Relaxed structures: I4/mmm BaO2(110) on Pmc21 AlInN2(110) [wurtzite (10-10)]

2 cells of BaO2(110) on 1 of AlInN2(110), with [1-10] along [001]; the film is strained by +0.1% and −2.6% in the plane and +0.8% along its normal. The learned potential PET-MAD placed the film on the substrate, for up to three pairs of terminations. DFT then relaxed up to 6 Å on each side of the interface, with the rest of the substrate held and the rest of the film rigid, and the same atoms of each slab alone.

The interface (14 Al, 14 Ba, 14 In, 28 N and 28 O atoms), relaxed in r2SCAN+rVV10:
98
Lattice="5.3682 0 0 0 6.6342 0 0 0 50.4" pbc="T T F"
N 4.524 0.825 6.696
In 2.784 4.369 6.735
N 4.824 4.432 6.711
Al 2.799 0.988 7.006
N 1.851 6.121 7.436
In 5.324 2.567 7.496
Al 5.327 6.021 7.506
N 2.12 2.564 7.671
N 4.867 6.08 9.43
Al 2.7 2.615 9.542
In 2.69 5.978 9.497
N 4.568 2.471 9.556
N 1.886 1.12 10.329
Al 5.367 1.007 10.409
In 5.346 4.237 10.43
N 2.163 4.17 10.501
In 2.688 0.996 12.305
N 4.87 1.065 12.266
Al 2.695 4.236 12.349
N 4.572 4.103 12.425
N 1.888 2.763 13.19
Al 0.011 2.63 13.266
N 2.185 5.801 13.349
In 0.004 5.87 13.31
N 4.87 2.695 15.121
In 2.688 2.626 15.161
Al 2.695 5.865 15.205
N 4.572 5.733 15.281
N 1.888 4.392 16.046
Al 0.011 4.26 16.121
N 2.185 0.796 16.205
In 0.004 0.865 16.166
In 2.688 4.255 18.017
N 4.87 4.324 17.977
N 4.572 0.728 18.137
Al 2.695 0.861 18.061
N 1.888 6.022 18.902
In 0.004 2.495 19.021
Al 0.011 5.889 18.977
N 2.185 2.426 19.061
N 4.862 5.958 20.842
Al 2.679 2.49 20.912
In 2.671 5.91 20.902
N 4.559 2.364 20.986
Al 0.011 0.902 21.808
N 1.881 1.041 21.783
In 0.009 4.108 21.841
N 2.181 4.051 21.877
N 4.823 0.989 23.676
In 2.651 1 23.835
Al 2.658 4.128 23.77
N 4.542 4.014 23.867
In 0.171 5.769 24.403
Al 0.007 2.529 24.634
N 2.205 5.722 24.598
N 1.819 2.744 24.666
O 4.728 2.252 26.379
Ba 2.105 3.005 27.309
O 4.801 3.397 27.348
Ba 4.535 6.308 27.535
O 1.914 0.435 27.704
O 1.897 5.602 27.824
O 4.628 0.511 30.106
O 4.622 5.674 30.166
O 1.98 2.357 30.269
Ba 4.685 3.095 30.265
Ba 1.936 6.41 30.281
O 1.998 3.823 30.355
O 2.002 0.502 32.958
O 4.618 2.35 32.96
Ba 1.971 3.086 32.959
O 4.687 3.819 32.958
O 1.934 5.667 32.96
Ba 4.655 6.403 32.959
O 4.687 0.502 35.658
O 1.934 2.35 35.66
Ba 4.655 3.086 35.659
O 2.002 3.819 35.658
O 4.618 5.667 35.66
Ba 1.971 6.403 35.659
O 2.002 0.502 38.358
O 4.618 2.35 38.361
Ba 1.971 3.086 38.359
O 4.687 3.819 38.358
O 1.934 5.667 38.361
Ba 4.655 6.403 38.359
O 4.65 0.505 41.083
O 1.961 2.347 41.079
Ba 4.649 3.083 41.057
O 1.966 3.822 41.083
O 4.645 5.664 41.079
Ba 1.965 6.4 41.057
O 1.961 0.501 43.703
O 4.644 2.346 43.704
Ba 1.962 3.082 43.714
O 4.645 3.818 43.703
O 1.96 5.663 43.704
Ba 4.646 6.399 43.714

The strained slab of I4/mmm BaO2(110) alone (14 Ba and 28 O atoms), relaxed in r2SCAN+rVV10:
42
Lattice="5.3682 0 0 0 6.6342 0 0 0 30.24" pbc="T T F"
O 1.971 0.506 7.065
O 4.655 2.349 7.065
Ba 1.972 3.086 7.076
O 4.655 3.823 7.065
O 1.971 5.666 7.065
Ba 4.657 6.403 7.076
O 4.661 0.505 9.713
O 1.969 2.352 9.714
Ba 4.658 3.087 9.716
O 1.977 3.822 9.712
O 4.654 5.669 9.714
Ba 1.974 6.404 9.716
O 2.01 0.506 12.419
O 4.625 2.353 12.422
Ba 1.978 3.09 12.421
O 4.694 3.823 12.419
O 1.941 5.67 12.422
Ba 4.662 6.407 12.421
O 4.694 0.506 15.119
O 1.941 2.353 15.122
Ba 4.662 3.09 15.121
O 2.01 3.823 15.119
O 4.625 5.67 15.122
Ba 1.978 6.407 15.121
O 2.01 0.506 17.82
O 4.625 2.353 17.822
Ba 1.978 3.09 17.821
O 4.694 3.823 17.82
O 1.941 5.67 17.822
Ba 4.662 6.407 17.821
O 4.657 0.508 20.544
O 1.968 2.351 20.541
Ba 4.656 3.087 20.519
O 1.973 3.826 20.544
O 4.652 5.668 20.541
Ba 1.972 6.404 20.519
O 1.968 0.504 23.165
O 4.651 2.35 23.166
Ba 1.969 3.086 23.176
O 4.652 3.821 23.165
O 1.967 5.667 23.166
Ba 4.653 6.403 23.176
